Relaxed structures from a DFT study of the etch step *WO2F + *F → WO2F2(g) (the W is an adatom, and takes F from the terrace) on W(110) with 3.5 F per nm² on its terrace

They can include metastable forms and reference structures, such as a clean host or a free molecule. Learned potentials proposed many of the starting structures, and made any amorphous part.

A slab (F5O2W65), relaxed in r2SCAN+rVV10 with the first 32 atoms held:
72
Lattice="10.9511 0 0 -3.6504 10.3248 0 0 0 22.5" pbc="T T F"
W 0.913 1.291 6
W 3.65 1.291 6
W 6.388 1.291 6
W 9.126 1.291 6
W 0 3.872 6
W 2.738 3.872 6
W 5.475 3.872 6
W 8.213 3.872 6
W -0.913 6.453 6
W 1.825 6.453 6
W 4.563 6.453 6
W 7.301 6.453 6
W -1.825 9.034 6
W 0.913 9.034 6
W 3.65 9.034 6
W 6.388 9.034 6
W 0 0 8.235
W 2.738 0 8.235
W 5.476 0 8.235
W 8.213 0 8.235
W -0.913 2.581 8.235
W 1.825 2.581 8.235
W 4.563 2.581 8.235
W 7.301 2.581 8.235
W -1.825 5.162 8.235
W 0.913 5.162 8.235
W 3.65 5.162 8.235
W 6.388 5.162 8.235
W -2.738 7.744 8.235
W 0 7.744 8.235
W 2.738 7.744 8.235
W 5.475 7.744 8.235
W -0.026 3.862 10.448
W 0.926 1.284 10.481
W 3.651 1.287 10.486
W 6.398 1.296 10.487
W 9.126 1.293 10.462
W 2.725 3.863 10.468
W 5.464 3.885 10.517
W 8.202 3.88 10.512
W -0.899 6.439 10.481
W 1.847 6.442 10.468
W 4.548 6.458 10.479
W 7.291 6.453 10.483
W -1.827 9.036 10.462
W 0.921 9.031 10.478
W 6.381 9.041 10.473
W 3.664 9.05 10.458
W 0.074 0.035 12.605
W 1.853 2.589 12.622
W 10.027 2.598 12.608
W -0.061 7.691 12.599
W -2.712 7.809 12.591
W 5.52 7.764 12.644
W 1.835 10.247 12.622
W 2.742 0.013 12.696
W 8.151 0.018 12.665
W 7.348 2.463 12.658
W 4.544 2.64 12.662
W -1.81 5.146 12.714
W 0.904 5.141 12.668
W 6.399 5.326 12.688
W 2.682 7.757 12.707
W 3.691 5.113 12.763
F 5.983 2.859 14.21
F 4.21 0.167 14.268
F 7.699 5.072 14.295
F 5.138 9.131 14.257
O 2.473 7.73 14.721
O 3.576 5.149 14.808
W 1.975 5.98 14.877
F 0.822 5.479 16.251

A slab (F5O2W65), relaxed in r2SCAN+rVV10 with the first 32 atoms held:
72
Lattice="10.9511 0 0 -3.6504 10.3248 0 0 0 22.5" pbc="T T F"
W 0.913 1.291 6
W 3.65 1.291 6
W 6.388 1.291 6
W 9.126 1.291 6
W 0 3.872 6
W 2.738 3.872 6
W 5.475 3.872 6
W 8.213 3.872 6
W -0.913 6.453 6
W 1.825 6.453 6
W 4.563 6.453 6
W 7.301 6.453 6
W -1.825 9.034 6
W 0.913 9.034 6
W 3.65 9.034 6
W 6.388 9.034 6
W 0 0 8.235
W 2.738 0 8.235
W 5.476 0 8.235
W 8.213 0 8.235
W -0.913 2.581 8.235
W 1.825 2.581 8.235
W 4.563 2.581 8.235
W 7.301 2.581 8.235
W -1.825 5.162 8.235
W 0.913 5.162 8.235
W 3.65 5.162 8.235
W 6.388 5.162 8.235
W -2.738 7.744 8.235
W 0 7.744 8.235
W 2.738 7.744 8.235
W 5.475 7.744 8.235
W 0.909 1.283 10.465
W 3.644 1.294 10.456
W 6.393 1.299 10.481
W 9.124 1.293 10.459
W -0.021 3.868 10.458
W 2.708 3.863 10.463
W 5.462 3.882 10.51
W 8.2 3.88 10.511
W -0.891 6.431 10.517
W 1.833 6.44 10.498
W 7.296 6.449 10.497
W 4.566 6.478 10.472
W -1.818 9.021 10.464
W 0.937 9.034 10.458
W 3.659 9.046 10.478
W 6.385 9.04 10.47
W 0.07 0.029 12.593
W 2.766 0.03 12.603
W 5.46 0.005 12.592
W 7.34 2.47 12.637
W 1.837 2.579 12.6
W 10.013 2.581 12.61
W -2.768 7.845 12.617
W 0.017 7.788 12.628
W 8.172 0.02 12.671
W 4.529 2.574 12.675
W 9.116 5.06 12.719
W 3.615 5.185 12.663
W 6.346 5.271 12.748
W 5.577 7.739 12.658
W 2.663 7.776 12.742
W 0.875 5.067 12.807
F 6.042 3.246 14.11
F -1.436 7.097 14.091
F 7.754 5.166 14.303
F 5.027 9.022 14.253
O 0.97 5.285 14.813
O 2.624 7.676 14.78
W 2.691 5.872 14.92
F 3.77 5.124 16.236

A slab (F5O2W65), relaxed in r2SCAN+rVV10 with the first 32 atoms held:
72
Lattice="10.9511 0 0 -3.6504 10.3248 0 0 0 22.5" pbc="T T F"
W 0.913 1.291 6
W 3.65 1.291 6
W 6.388 1.291 6
W 9.126 1.291 6
W 0 3.872 6
W 2.738 3.872 6
W 5.475 3.872 6
W 8.213 3.872 6
W -0.913 6.453 6
W 1.825 6.453 6
W 4.563 6.453 6
W 7.301 6.453 6
W -1.825 9.034 6
W 0.913 9.034 6
W 3.65 9.034 6
W 6.388 9.034 6
W 0 0 8.235
W 2.738 0 8.235
W 5.476 0 8.235
W 8.213 0 8.235
W -0.913 2.581 8.235
W 1.825 2.581 8.235
W 4.563 2.581 8.235
W 7.301 2.581 8.235
W -1.825 5.162 8.235
W 0.913 5.162 8.235
W 3.65 5.162 8.235
W 6.388 5.162 8.235
W -2.738 7.744 8.235
W 0 7.744 8.235
W 2.738 7.744 8.235
W 5.475 7.744 8.235
W -0.015 3.86 10.43
W 0.915 1.29 10.457
W 3.651 1.289 10.472
W 6.392 1.297 10.475
W 9.13 1.288 10.456
W 2.727 3.871 10.47
W 5.458 3.886 10.504
W 8.199 3.874 10.499
W -0.908 6.444 10.517
W 1.845 6.457 10.489
W 4.552 6.458 10.48
W 7.301 6.454 10.507
W -1.813 9.029 10.505
W 0.933 9.025 10.507
W 3.654 9.049 10.454
W 6.394 9.032 10.456
W 8.196 0.006 12.604
W 2.714 0.077 12.623
W 7.326 2.491 12.625
W 1.85 2.57 12.61
W 4.543 2.595 12.633
W 10.031 2.592 12.602
W 5.499 7.756 12.595
W -3.629 10.322 12.617
W 1.848 10.306 12.64
W 9.139 5.045 12.664
W 0.885 5.163 12.67
W 6.379 5.239 12.734
W -0.025 7.654 12.743
W -2.755 7.855 12.681
W 3.659 5.149 12.773
W 2.768 7.765 12.765
F 6.084 3.327 14.115
F 0.333 9.564 14.103
F 7.837 5.375 14.268
F -1.481 7.563 14.304
O 3.545 5.122 14.811
O 2.44 7.715 14.751
W 1.939 5.953 14.892
F 0.783 5.416 16.247

A slab (F3W64), relaxed in r2SCAN+rVV10 with the first 32 atoms held:
67
Lattice="10.9511 0 0 -3.6504 10.3248 0 0 0 22.5" pbc="T T F"
W 0.913 1.291 6
W 3.65 1.291 6
W 6.388 1.291 6
W 9.126 1.291 6
W 0 3.872 6
W 2.738 3.872 6
W 5.475 3.872 6
W 8.213 3.872 6
W -0.913 6.453 6
W 1.825 6.453 6
W 4.563 6.453 6
W 7.301 6.453 6
W -1.825 9.034 6
W 0.913 9.034 6
W 3.65 9.034 6
W 6.388 9.034 6
W 0 0 8.235
W 2.738 0 8.235
W 5.476 0 8.235
W 8.213 0 8.235
W -0.913 2.581 8.235
W 1.825 2.581 8.235
W 4.563 2.581 8.235
W 7.301 2.581 8.235
W -1.825 5.162 8.235
W 0.913 5.162 8.235
W 3.65 5.162 8.235
W 6.388 5.162 8.235
W -2.738 7.744 8.235
W 0 7.744 8.235
W 2.738 7.744 8.235
W 5.475 7.744 8.235
W 0.91 1.294 10.461
W 3.655 1.289 10.491
W 6.387 1.291 10.513
W 9.124 1.287 10.464
W -0.003 3.869 10.457
W 2.741 3.875 10.458
W 5.475 3.872 10.51
W 8.213 3.872 10.509
W -0.918 6.455 10.49
W 1.827 6.45 10.461
W 4.565 6.456 10.465
W 7.301 6.453 10.513
W -1.831 9.038 10.479
W 0.918 9.03 10.479
W 3.645 9.039 10.477
W 6.393 9.03 10.477
W 8.223 0.024 12.634
W -0.91 2.604 12.623
W 1.817 2.57 12.618
W 3.647 5.14 12.623
W 0.92 5.174 12.619
W 5.463 7.721 12.634
W 0.043 7.778 12.611
W 2.748 7.758 12.631
W -0.958 10.29 12.611
W 7.289 10.311 12.63
W 4.452 2.543 12.67
W 7.409 2.594 12.683
W 6.28 5.149 12.685
W -1.716 5.199 12.667
W 8.192 7.757 12.705
W 1.846 10.312 12.707
F 5.209 1.437 14.276
F 6.833 3.864 14.266
F 8.456 6.293 14.27

A slab (F5O2W65), relaxed in r2SCAN+rVV10 with the first 32 atoms held:
72
Lattice="10.9511 0 0 -3.6504 10.3248 0 0 0 22.5" pbc="T T F"
W 0.913 1.291 6
W 3.65 1.291 6
W 6.388 1.291 6
W 9.126 1.291 6
W 0 3.872 6
W 2.738 3.872 6
W 5.475 3.872 6
W 8.213 3.872 6
W -0.913 6.453 6
W 1.825 6.453 6
W 4.563 6.453 6
W 7.301 6.453 6
W -1.825 9.034 6
W 0.913 9.034 6
W 3.65 9.034 6
W 6.388 9.034 6
W 0 0 8.235
W 2.738 0 8.235
W 5.476 0 8.235
W 8.213 0 8.235
W -0.913 2.581 8.235
W 1.825 2.581 8.235
W 4.563 2.581 8.235
W 7.301 2.581 8.235
W -1.825 5.162 8.235
W 0.913 5.162 8.235
W 3.65 5.162 8.235
W 6.388 5.162 8.235
W -2.738 7.744 8.235
W 0 7.744 8.235
W 2.738 7.744 8.235
W 5.475 7.744 8.235
W 7.315 6.476 10.434
W 0.911 1.296 10.51
W 3.64 1.278 10.456
W 6.387 1.279 10.483
W 9.128 1.291 10.501
W 0.002 3.868 10.482
W 2.736 3.878 10.484
W 5.474 3.866 10.459
W 8.213 3.872 10.457
W -0.909 6.455 10.461
W 1.829 6.459 10.493
W 4.569 6.452 10.51
W -1.816 9.04 10.467
W 0.932 9.027 10.482
W 3.648 9.029 10.51
W 6.389 9.038 10.503
W 4.509 2.582 12.578
W -1.815 5.156 12.611
W 0.903 5.224 12.605
W 8.184 7.706 12.603
W 0.023 7.767 12.631
W -0.934 10.303 12.598
W 5.542 0.047 12.697
W 8.26 0.049 12.675
W 1.809 2.534 12.693
W 7.373 2.551 12.679
W -0.918 2.688 12.674
W 3.578 5.098 12.701
W 6.399 5.127 12.666
W 5.484 7.633 12.671
W 2.73 7.799 12.724
W 7.333 10.211 12.675
O 5.843 1.877 14.032
F 0.395 2.473 14.294
O 3.752 3.668 14.28
F 4.172 7.758 14.301
F 5.964 10.309 14.283
W 5.637 3.844 14.75
F 7.055 3.359 15.868
F 5.208 5.211 15.935

A slab (F5O2W65), relaxed in r2SCAN+rVV10 with the first 32 atoms held:
72
Lattice="10.9511 0 0 -3.6504 10.3248 0 0 0 22.5" pbc="T T F"
W 0.913 1.291 6
W 3.65 1.291 6
W 6.388 1.291 6
W 9.126 1.291 6
W 0 3.872 6
W 2.738 3.872 6
W 5.475 3.872 6
W 8.213 3.872 6
W -0.913 6.453 6
W 1.825 6.453 6
W 4.563 6.453 6
W 7.301 6.453 6
W -1.825 9.034 6
W 0.913 9.034 6
W 3.65 9.034 6
W 6.388 9.034 6
W 0 0 8.235
W 2.738 0 8.235
W 5.476 0 8.235
W 8.213 0 8.235
W -0.913 2.581 8.235
W 1.825 2.581 8.235
W 4.563 2.581 8.235
W 7.301 2.581 8.235
W -1.825 5.162 8.235
W 0.913 5.162 8.235
W 3.65 5.162 8.235
W 6.388 5.162 8.235
W -2.738 7.744 8.235
W 0 7.744 8.235
W 2.738 7.744 8.235
W 5.475 7.744 8.235
W 3.641 1.26 10.441
W 7.322 6.484 10.43
W 0.893 1.294 10.481
W 6.379 1.303 10.495
W 9.099 1.311 10.508
W -0.004 3.878 10.489
W 2.751 3.861 10.497
W 5.463 3.87 10.483
W 8.209 3.886 10.47
W -0.898 6.449 10.47
W 1.84 6.432 10.496
W 4.571 6.461 10.473
W -1.817 9.035 10.475
W 0.919 9.023 10.485
W 3.645 9.043 10.463
W 6.382 9.054 10.48
W 2.658 0.023 12.62
W 1.875 2.52 12.596
W 6.402 5.18 12.626
W 9.095 5.194 12.62
W 2.784 7.72 12.626
W 8.169 7.741 12.602
W 5.458 7.752 12.612
W -3.603 10.275 12.634
W 1.875 10.28 12.63
W 8.146 0.01 12.656
W 4.521 2.525 12.704
W 9.964 2.65 12.681
W 0.872 5.215 12.662
W 0.018 7.685 12.662
W 7.31 2.659 12.79
W 3.661 5.228 12.887
F 9.767 0.851 14.111
F 0.673 3.377 14.102
F 0.235 9.506 14.102
O 4.626 2.512 14.643
W 5.504 4.161 14.817
O 3.874 5.063 14.835
F 7.159 2.736 14.859
F 6.445 5.001 16.189

A slab (F5O2W65), relaxed in r2SCAN+rVV10 with the first 32 atoms held:
72
Lattice="10.9511 0 0 -3.6504 10.3248 0 0 0 22.5" pbc="T T F"
W 0.913 1.291 6
W 3.65 1.291 6
W 6.388 1.291 6
W 9.126 1.291 6
W 0 3.872 6
W 2.738 3.872 6
W 5.475 3.872 6
W 8.213 3.872 6
W -0.913 6.453 6
W 1.825 6.453 6
W 4.563 6.453 6
W 7.301 6.453 6
W -1.825 9.034 6
W 0.913 9.034 6
W 3.65 9.034 6
W 6.388 9.034 6
W 0 0 8.235
W 2.738 0 8.235
W 5.476 0 8.235
W 8.213 0 8.235
W -0.913 2.581 8.235
W 1.825 2.581 8.235
W 4.563 2.581 8.235
W 7.301 2.581 8.235
W -1.825 5.162 8.235
W 0.913 5.162 8.235
W 3.65 5.162 8.235
W 6.388 5.162 8.235
W -2.738 7.744 8.235
W 0 7.744 8.235
W 2.738 7.744 8.235
W 5.475 7.744 8.235
W 3.63 1.276 10.446
W 7.318 6.475 10.429
W 0.903 1.286 10.5
W 6.37 1.298 10.479
W 9.109 1.295 10.507
W 0.006 3.865 10.471
W 2.758 3.855 10.478
W 5.473 3.867 10.489
W 8.206 3.868 10.476
W -0.908 6.453 10.461
W 1.836 6.452 10.482
W 4.578 6.454 10.499
W -1.824 9.037 10.463
W 0.921 9.024 10.472
W 3.652 9.033 10.509
W 6.382 9.04 10.506
W 5.486 0.003 12.613
W -1.756 5.207 12.589
W 0.924 5.211 12.593
W 6.399 5.201 12.643
W 8.195 7.743 12.606
W 0.02 7.76 12.626
W -0.937 10.298 12.606
W 8.174 0.117 12.696
W 1.823 2.537 12.657
W 4.487 2.518 12.733
W 7.395 2.608 12.733
W -0.897 2.702 12.66
W 3.594 5.138 12.698
W 5.511 7.646 12.665
W 2.728 7.781 12.692
W 7.315 10.221 12.674
F 4.21 8.063 14.242
F 9.59 0.059 14.262
F 0.405 2.441 14.273
O 7.103 3.872 14.314
O 4.698 2.636 14.735
W 5.256 4.366 14.785
F 3.412 5.164 14.943
F 5.732 5.546 16.156
